Relaxed structures from a DFT study of the reaction H* + H* → H2(g) (recombinative desorption) at neighbouring atoms of two dimers in one row (Si-H and Ge-H) on H-covered Si0.5Ge0.5(001)-2×1, strained to the lattice of Si (−2.0%)

They can include metastable forms and reference structures, such as a clean host or a free molecule. Learned potentials proposed many of the starting structures, and made any amorphous part.

A slab (Ge57H48Si55), relaxed in r2SCAN+rVV10 with the first 64 atoms held:
160
Lattice="15.3748 0 0 0 15.3748 0 0 0 22.5" pbc="T T F"
H 1.922 0.803 6.033
H 5.766 0.766 6
H 9.609 0.803 6.033
H 13.453 0.766 6
H 1.922 3.04 6.033
H 9.609 3.04 6.033
H 5.766 3.078 6
H 13.453 3.078 6
H 1.922 4.647 6.033
H 5.766 4.647 6.033
H 9.609 4.61 6
H 13.453 4.61 6
H 1.922 6.884 6.033
H 5.766 6.884 6.033
H 9.609 6.921 6
H 13.453 6.921 6
H 1.922 8.453 6
H 5.766 8.453 6
H 9.609 8.453 6
H 13.453 8.491 6.033
H 13.453 10.728 6.033
H 1.922 10.765 6
H 5.766 10.765 6
H 9.609 10.765 6
H 1.922 12.335 6.033
H 5.766 12.335 6.033
H 9.609 12.297 6
H 13.453 12.335 6.033
H 1.922 14.571 6.033
H 5.766 14.571 6.033
H 9.609 14.609 6
H 13.453 14.571 6.033
Si 1.922 1.922 7.018
Ge 5.766 1.922 7.018
Si 9.609 1.922 7.018
Ge 13.453 1.922 7.018
Si 1.922 5.766 7.018
Si 5.766 5.766 7.018
Ge 9.609 5.766 7.018
Ge 13.453 5.766 7.018
Ge 1.922 9.609 7.018
Ge 5.766 9.609 7.018
Ge 9.609 9.609 7.018
Si 13.453 9.609 7.018
Si 1.922 13.453 7.018
Si 5.766 13.453 7.018
Ge 9.609 13.453 7.018
Si 13.453 13.453 7.018
Si 0 1.922 8.424
Ge 3.844 1.922 8.424
Si 7.687 1.922 8.424
Ge 11.531 1.922 8.424
Ge 0 5.766 8.424
Si 3.844 5.766 8.424
Ge 7.687 5.766 8.424
Ge 11.531 5.766 8.424
Ge 0 9.609 8.424
Si 3.844 9.609 8.424
Si 7.687 9.609 8.424
Si 11.531 9.609 8.424
Ge 0 13.453 8.424
Ge 3.844 13.453 8.424
Si 7.687 13.453 8.424
Si 11.531 13.453 8.424
Si 7.684 0.001 9.783
Si 15.343 0.029 9.81
Ge 7.656 3.817 9.834
Si 11.58 3.843 9.828
Ge 15.318 3.814 9.841
Si 3.865 3.869 9.788
Ge 3.846 7.69 9.816
Ge 7.686 7.715 9.846
Ge 11.55 7.718 9.844
Si 15.371 7.688 9.818
Ge 3.853 11.5 9.838
Si 7.69 11.529 9.781
Si 11.537 11.531 9.781
Si 15.359 11.529 9.82
Ge 3.843 0 9.868
Ge 11.561 15.344 9.858
Si 1.895 7.713 11.143
Si 1.889 11.508 11.143
Si 9.609 11.533 11.11
Si 9.575 15.361 11.149
Si 1.869 0.02 11.153
Ge 1.951 3.823 11.155
Ge 9.642 3.817 11.168
Si 9.62 7.724 11.191
Si 13.493 0.002 11.286
Ge 5.719 3.846 11.305
Si 13.423 3.815 11.297
Ge 5.759 7.697 11.33
Ge 13.499 7.705 11.302
Ge 5.811 11.522 11.291
Ge 13.445 11.541 11.264
Ge 5.807 15.371 11.299
Si 1.926 1.898 12.512
Si 9.598 1.878 12.503
Ge 1.915 5.798 12.517
Ge 9.626 5.79 12.538
Si 1.906 9.611 12.48
Si 9.604 9.643 12.486
Ge 1.9 13.448 12.487
Si 9.584 13.439 12.457
Si 13.445 1.906 12.681
Si 13.492 9.628 12.723
Si 13.488 13.479 12.693
Ge 5.725 1.92 12.791
Ge 13.492 5.735 12.753
Ge 5.766 5.766 12.801
Ge 5.77 9.619 12.816
Ge 5.779 13.444 12.792
Ge 11.451 13.468 13.946
Ge 0.065 1.949 14
Si 3.684 1.903 14.044
Ge 11.447 1.92 13.997
Si 0.104 9.61 13.98
Si 3.682 9.605 14.012
Si 7.842 9.611 14.034
Ge 11.464 9.61 13.987
Si 0.066 13.421 14.009
Si 3.715 13.443 14.029
Si 7.839 13.45 14.02
Ge 7.803 1.899 14.067
Si 0.116 5.777 14.062
Ge 3.729 5.802 14.123
Ge 7.804 5.788 14.131
Ge 11.471 5.751 14.106
Si 0.641 11.514 15.234
Ge 3.084 3.808 15.343
Si 10.886 3.808 15.316
Si 0.652 3.864 15.291
Si 0.669 7.72 15.254
Si 3.071 7.755 15.307
Si 8.407 7.75 15.327
Ge 3.081 11.525 15.282
Ge 8.411 11.537 15.308
Ge 10.888 11.549 15.296
Ge 0.637 15.343 15.294
Si 8.401 15.325 15.29
Ge 3.124 15.351 15.312
Ge 10.831 15.361 15.308
Ge 8.459 3.822 15.391
Ge 10.84 7.718 15.358
H 0.092 7.761 16.631
H 0.071 11.491 16.614
H 11.48 3.743 16.683
H 0.068 3.833 16.663
H 3.596 7.822 16.702
H 7.844 7.808 16.708
H 3.638 11.504 16.712
H 7.831 11.544 16.729
H 11.498 11.577 16.705
H 7.835 15.295 16.67
H 11.439 15.325 16.717
H 0.054 15.358 16.715
H 3.685 15.353 16.741
H 3.644 3.761 16.772
H 7.9 3.786 16.821
H 11.425 7.796 16.775

A slab (Ge57H46Si55), relaxed in r2SCAN+rVV10 with the first 64 atoms held:
158
Lattice="15.3748 0 0 0 15.3748 0 0 0 22.5" pbc="T T F"
H 1.922 0.803 6.033
H 5.766 0.766 6
H 9.609 0.803 6.033
H 13.453 0.766 6
H 1.922 3.04 6.033
H 9.609 3.04 6.033
H 5.766 3.078 6
H 13.453 3.078 6
H 1.922 4.647 6.033
H 5.766 4.647 6.033
H 9.609 4.61 6
H 13.453 4.61 6
H 1.922 6.884 6.033
H 5.766 6.884 6.033
H 9.609 6.921 6
H 13.453 6.921 6
H 1.922 8.453 6
H 5.766 8.453 6
H 9.609 8.453 6
H 13.453 8.491 6.033
H 13.453 10.728 6.033
H 1.922 10.765 6
H 5.766 10.765 6
H 9.609 10.765 6
H 1.922 12.335 6.033
H 5.766 12.335 6.033
H 9.609 12.297 6
H 13.453 12.335 6.033
H 1.922 14.571 6.033
H 5.766 14.571 6.033
H 9.609 14.609 6
H 13.453 14.571 6.033
Si 1.922 1.922 7.018
Ge 5.766 1.922 7.018
Si 9.609 1.922 7.018
Ge 13.453 1.922 7.018
Si 1.922 5.766 7.018
Si 5.766 5.766 7.018
Ge 9.609 5.766 7.018
Ge 13.453 5.766 7.018
Ge 1.922 9.609 7.018
Ge 5.766 9.609 7.018
Ge 9.609 9.609 7.018
Si 13.453 9.609 7.018
Si 1.922 13.453 7.018
Si 5.766 13.453 7.018
Ge 9.609 13.453 7.018
Si 13.453 13.453 7.018
Si 0 1.922 8.424
Ge 3.844 1.922 8.424
Si 7.687 1.922 8.424
Ge 11.531 1.922 8.424
Ge 0 5.766 8.424
Si 3.844 5.766 8.424
Ge 7.687 5.766 8.424
Ge 11.531 5.766 8.424
Ge 0 9.609 8.424
Si 3.844 9.609 8.424
Si 7.687 9.609 8.424
Si 11.531 9.609 8.424
Ge 0 13.453 8.424
Ge 3.844 13.453 8.424
Si 7.687 13.453 8.424
Si 11.531 13.453 8.424
Si 7.685 0.001 9.783
Si 15.345 0.029 9.808
Ge 7.656 3.817 9.833
Si 11.583 3.843 9.826
Ge 15.32 3.813 9.84
Si 3.864 3.869 9.786
Ge 3.845 7.69 9.815
Ge 7.687 7.716 9.849
Ge 11.545 7.72 9.85
Si 15.37 7.688 9.818
Ge 3.853 11.499 9.837
Si 7.691 11.528 9.783
Si 11.535 11.53 9.784
Si 15.36 11.529 9.819
Ge 3.842 0.001 9.867
Ge 11.564 15.344 9.857
Si 1.893 7.712 11.142
Si 1.889 11.508 11.142
Si 9.607 11.531 11.118
Si 9.577 15.362 11.146
Si 1.87 0.02 11.153
Ge 1.951 3.823 11.155
Ge 9.643 3.815 11.164
Si 9.613 7.733 11.206
Si 13.496 0.003 11.284
Ge 5.718 3.842 11.302
Si 13.425 3.813 11.295
Ge 5.758 7.696 11.328
Ge 13.499 7.704 11.303
Ge 5.811 11.522 11.291
Ge 13.447 11.542 11.264
Ge 5.806 15.372 11.296
Si 1.927 1.897 12.512
Si 9.6 1.878 12.499
Ge 1.915 5.797 12.517
Ge 9.632 5.79 12.538
Si 1.905 9.611 12.479
Si 9.608 9.652 12.516
Ge 1.901 13.448 12.486
Si 9.589 13.44 12.456
Si 13.447 1.906 12.68
Si 13.497 9.627 12.721
Si 13.493 13.481 12.689
Ge 5.726 1.918 12.79
Ge 13.495 5.731 12.751
Ge 5.761 5.763 12.796
Ge 5.764 9.617 12.814
Ge 5.778 13.445 12.788
Ge 11.458 13.474 13.94
Ge 0.066 1.949 14
Si 3.685 1.902 14.043
Ge 11.448 1.919 13.994
Si 0.106 9.61 13.981
Si 3.679 9.604 14.011
Ge 11.481 9.613 14
Si 0.068 13.422 14.008
Si 3.716 13.443 14.028
Si 7.835 13.449 14.012
Ge 7.805 1.894 14.061
Ge 11.477 5.745 14.106
Si 0.117 5.776 14.062
Ge 3.729 5.8 14.123
Ge 7.795 5.774 14.124
Si 7.817 9.606 14.056
Si 0.642 11.515 15.234
Ge 3.085 3.806 15.343
Si 10.885 3.804 15.316
Si 0.653 3.863 15.291
Si 0.67 7.719 15.254
Si 8.417 7.733 15.292
Si 3.073 7.753 15.306
Ge 3.083 11.525 15.281
Ge 8.412 11.543 15.312
Ge 10.902 11.558 15.296
Ge 0.639 15.342 15.294
Si 8.4 15.322 15.284
Ge 3.126 15.35 15.312
Ge 10.829 15.361 15.306
Ge 8.459 3.814 15.388
Ge 10.848 7.713 15.356
H 0.093 7.759 16.631
H 0.072 11.493 16.613
H 11.479 3.738 16.683
H 0.07 3.832 16.664
H 3.598 7.821 16.702
H 3.64 11.504 16.711
H 11.518 11.599 16.703
H 7.832 15.296 16.663
H 11.438 15.326 16.715
H 0.056 15.357 16.715
H 3.687 15.352 16.74
H 3.646 3.761 16.772
H 7.895 3.78 16.815
H 11.425 7.781 16.777

A slab (Ge57H46Si55), relaxed in r2SCAN+rVV10 with the first 64 atoms held:
158
Lattice="15.3748 0 0 0 15.3748 0 0 0 22.5" pbc="T T F"
H 1.922 0.803 6.033
H 5.766 0.766 6
H 9.609 0.803 6.033
H 13.453 0.766 6
H 1.922 3.04 6.033
H 9.609 3.04 6.033
H 5.766 3.078 6
H 13.453 3.078 6
H 1.922 4.647 6.033
H 5.766 4.647 6.033
H 9.609 4.61 6
H 13.453 4.61 6
H 1.922 6.884 6.033
H 5.766 6.884 6.033
H 9.609 6.921 6
H 13.453 6.921 6
H 1.922 8.453 6
H 5.766 8.453 6
H 9.609 8.453 6
H 13.453 8.491 6.033
H 13.453 10.728 6.033
H 1.922 10.765 6
H 5.766 10.765 6
H 9.609 10.765 6
H 1.922 12.335 6.033
H 5.766 12.335 6.033
H 9.609 12.297 6
H 13.453 12.335 6.033
H 1.922 14.571 6.033
H 5.766 14.571 6.033
H 9.609 14.609 6
H 13.453 14.571 6.033
Si 1.922 1.922 7.018
Ge 5.766 1.922 7.018
Si 9.609 1.922 7.018
Ge 13.453 1.922 7.018
Si 1.922 5.766 7.018
Si 5.766 5.766 7.018
Ge 9.609 5.766 7.018
Ge 13.453 5.766 7.018
Ge 1.922 9.609 7.018
Ge 5.766 9.609 7.018
Ge 9.609 9.609 7.018
Si 13.453 9.609 7.018
Si 1.922 13.453 7.018
Si 5.766 13.453 7.018
Ge 9.609 13.453 7.018
Si 13.453 13.453 7.018
Si 0 1.922 8.424
Ge 3.844 1.922 8.424
Si 7.687 1.922 8.424
Ge 11.531 1.922 8.424
Ge 0 5.766 8.424
Si 3.844 5.766 8.424
Ge 7.687 5.766 8.424
Ge 11.531 5.766 8.424
Ge 0 9.609 8.424
Si 3.844 9.609 8.424
Si 7.687 9.609 8.424
Si 11.531 9.609 8.424
Ge 0 13.453 8.424
Ge 3.844 13.453 8.424
Si 7.687 13.453 8.424
Si 11.531 13.453 8.424
Si 7.686 0.002 9.786
Si 15.343 0.028 9.81
Ge 7.649 3.818 9.83
Si 11.58 3.847 9.831
Ge 15.319 3.812 9.837
Si 3.856 3.867 9.781
Ge 3.847 7.691 9.814
Ge 7.691 7.716 9.847
Ge 11.557 7.719 9.845
Si 15.373 7.689 9.818
Ge 3.851 11.501 9.834
Si 7.686 11.527 9.784
Si 11.533 11.526 9.787
Si 15.36 11.53 9.818
Ge 3.85 -0.001 9.872
Ge 11.561 15.344 9.86
Si 1.897 7.715 11.142
Si 1.889 11.511 11.14
Si 9.602 11.541 11.119
Si 1.872 0.017 11.151
Ge 1.948 3.82 11.155
Ge 9.63 3.803 11.168
Si 9.624 7.751 11.195
Si 9.575 15.349 11.152
Ge 5.708 3.825 11.291
Si 13.428 3.806 11.293
Ge 5.764 7.712 11.326
Ge 13.504 7.712 11.306
Ge 5.803 11.54 11.288
Ge 13.45 11.547 11.262
Ge 5.814 15.355 11.308
Si 13.494 15.369 11.287
Si 1.928 1.894 12.511
Si 9.598 1.867 12.505
Ge 1.918 5.797 12.512
Ge 9.659 5.806 12.529
Si 1.911 9.614 12.477
Si 9.621 9.65 12.524
Ge 1.906 13.448 12.488
Si 9.572 13.436 12.473
Si 13.449 1.9 12.679
Ge 13.517 5.728 12.738
Si 13.504 9.639 12.722
Si 13.481 13.476 12.701
Ge 5.726 1.911 12.791
Ge 5.732 5.758 12.76
Ge 5.772 9.634 12.807
Ge 5.82 13.439 12.82
Ge 11.444 13.437 13.95
Ge 0.068 1.944 14
Si 3.685 1.896 14.042
Ge 11.452 1.899 13.995
Si 0.114 9.615 13.98
Si 3.687 9.613 14.006
Ge 11.496 9.696 14.009
Si 0.068 13.419 14.005
Si 3.731 13.44 14.022
Ge 7.804 1.864 14.069
Ge 7.748 5.716 14.111
Ge 11.509 5.728 14.098
Si 0.127 5.776 14.063
Ge 3.726 5.797 14.123
Si 7.804 9.806 14.077
Si 7.871 13.331 14.071
Si 8.543 7.781 14.837
Si 0.68 7.723 15.25
Si 0.648 11.518 15.236
Ge 3.088 3.8 15.341
Si 10.912 3.794 15.312
Si 0.656 3.86 15.29
Ge 10.917 7.734 15.296
Si 3.083 7.759 15.298
Ge 3.088 11.53 15.282
Ge 0.642 15.337 15.293
Ge 3.13 15.343 15.309
Si 8.392 15.272 15.274
Ge 10.824 15.339 15.301
Ge 8.489 3.786 15.391
Ge 10.781 11.574 15.352
Ge 8.253 11.564 15.719
H 0.108 7.76 16.628
H 0.076 11.491 16.614
H 11.493 3.746 16.685
H 0.074 3.834 16.663
H 3.607 7.819 16.694
H 3.648 11.502 16.71
H 11.584 11.596 16.669
H 7.846 15.288 16.664
H 11.438 15.326 16.709
H 0.059 15.357 16.714
H 3.69 15.352 16.738
H 3.65 3.762 16.769
H 7.908 3.819 16.811
H 11.245 7.783 16.794

A slab (Ge57H46Si55), relaxed in r2SCAN+rVV10 with the first 64 atoms held:
158
Lattice="15.3748 0 0 0 15.3748 0 0 0 22.5" pbc="T T F"
H 1.922 0.803 6.033
H 5.766 0.766 6
H 9.609 0.803 6.033
H 13.453 0.766 6
H 1.922 3.04 6.033
H 9.609 3.04 6.033
H 5.766 3.078 6
H 13.453 3.078 6
H 1.922 4.647 6.033
H 5.766 4.647 6.033
H 9.609 4.61 6
H 13.453 4.61 6
H 1.922 6.884 6.033
H 5.766 6.884 6.033
H 9.609 6.921 6
H 13.453 6.921 6
H 1.922 8.453 6
H 5.766 8.453 6
H 9.609 8.453 6
H 13.453 8.491 6.033
H 13.453 10.728 6.033
H 1.922 10.765 6
H 5.766 10.765 6
H 9.609 10.765 6
H 1.922 12.335 6.033
H 5.766 12.335 6.033
H 9.609 12.297 6
H 13.453 12.335 6.033
H 1.922 14.571 6.033
H 5.766 14.571 6.033
H 9.609 14.609 6
H 13.453 14.571 6.033
Si 1.922 1.922 7.018
Ge 5.766 1.922 7.018
Si 9.609 1.922 7.018
Ge 13.453 1.922 7.018
Si 1.922 5.766 7.018
Si 5.766 5.766 7.018
Ge 9.609 5.766 7.018
Ge 13.453 5.766 7.018
Ge 1.922 9.609 7.018
Ge 5.766 9.609 7.018
Ge 9.609 9.609 7.018
Si 13.453 9.609 7.018
Si 1.922 13.453 7.018
Si 5.766 13.453 7.018
Ge 9.609 13.453 7.018
Si 13.453 13.453 7.018
Si 0 1.922 8.424
Ge 3.844 1.922 8.424
Si 7.687 1.922 8.424
Ge 11.531 1.922 8.424
Ge 0 5.766 8.424
Si 3.844 5.766 8.424
Ge 7.687 5.766 8.424
Ge 11.531 5.766 8.424
Ge 0 9.609 8.424
Si 3.844 9.609 8.424
Si 7.687 9.609 8.424
Si 11.531 9.609 8.424
Ge 0 13.453 8.424
Ge 3.844 13.453 8.424
Si 7.687 13.453 8.424
Si 11.531 13.453 8.424
Si 7.683 0.002 9.778
Si 15.348 0.03 9.805
Ge 7.656 3.817 9.835
Si 11.582 3.842 9.828
Ge 15.318 3.814 9.842
Si 3.869 3.869 9.79
Ge 3.838 7.688 9.812
Si 15.365 7.686 9.817
Ge 3.858 11.496 9.839
Si 7.696 11.527 9.782
Si 11.544 11.528 9.78
Si 15.364 11.528 9.818
Ge 3.837 0.002 9.861
Ge 7.678 7.719 9.853
Ge 11.531 7.729 9.863
Ge 11.572 15.345 9.853
Si 9.581 0.012 11.131
Si 1.889 7.707 11.141
Si 1.893 11.504 11.143
Si 9.617 11.528 11.112
Si 1.871 0.021 11.154
Ge 1.952 3.824 11.154
Ge 9.643 3.828 11.164
Si 9.591 7.738 11.229
Ge 5.8 0.006 11.283
Si 13.503 0.009 11.28
Ge 5.723 3.848 11.311
Si 13.423 3.819 11.299
Ge 5.744 7.673 11.327
Ge 13.497 7.695 11.302
Ge 5.82 11.5 11.293
Ge 13.452 11.533 11.265
Si 9.619 13.453 12.42
Si 1.928 1.898 12.512
Si 9.6 1.888 12.499
Ge 1.914 5.795 12.52
Ge 9.612 5.789 12.549
Si 1.908 9.605 12.478
Ge 1.906 13.446 12.483
Si 9.616 9.682 12.557
Si 13.448 1.908 12.68
Si 13.504 9.614 12.722
Si 13.516 13.482 12.674
Ge 5.728 1.914 12.79
Ge 13.477 5.733 12.766
Ge 5.792 5.757 12.822
Ge 5.768 9.591 12.818
Ge 5.755 13.444 12.754
Si 7.822 13.475 13.946
Ge 11.483 13.491 13.918
Ge 0.068 1.949 14
Si 3.686 1.903 14.042
Ge 11.449 1.931 13.993
Ge 11.506 9.535 14.023
Si 0.112 9.602 13.982
Si 3.68 9.589 14.01
Si 0.078 13.419 14.008
Si 3.717 13.442 14.03
Ge 7.806 1.887 14.065
Si 0.112 5.774 14.061
Ge 3.736 5.798 14.118
Ge 11.453 5.769 14.117
Si 7.783 9.367 14.116
Ge 7.822 5.847 14.164
Ge 8.534 11.443 14.896
Si 0.65 11.509 15.23
Ge 10.982 11.541 15.239
Ge 3.087 3.808 15.342
Si 10.87 3.813 15.314
Si 0.655 3.863 15.292
Si 0.672 7.713 15.258
Si 3.073 7.743 15.311
Ge 3.092 11.516 15.276
Ge 0.642 15.342 15.293
Si 8.424 15.303 15.278
Ge 3.129 15.352 15.311
Ge 10.85 15.362 15.299
Ge 8.44 3.828 15.378
Ge 10.737 7.694 15.406
Si 8.267 7.679 15.665
H 0.091 7.758 16.633
H 0.084 11.492 16.611
H 7.841 15.236 16.649
H 11.469 3.735 16.678
H 0.071 3.828 16.664
H 3.601 7.816 16.704
H 3.647 11.5 16.706
H 11.365 11.632 16.721
H 3.691 15.349 16.739
H 11.45 15.305 16.71
H 0.059 15.351 16.714
H 3.647 3.758 16.77
H 7.899 3.758 16.814
H 11.469 7.77 16.759
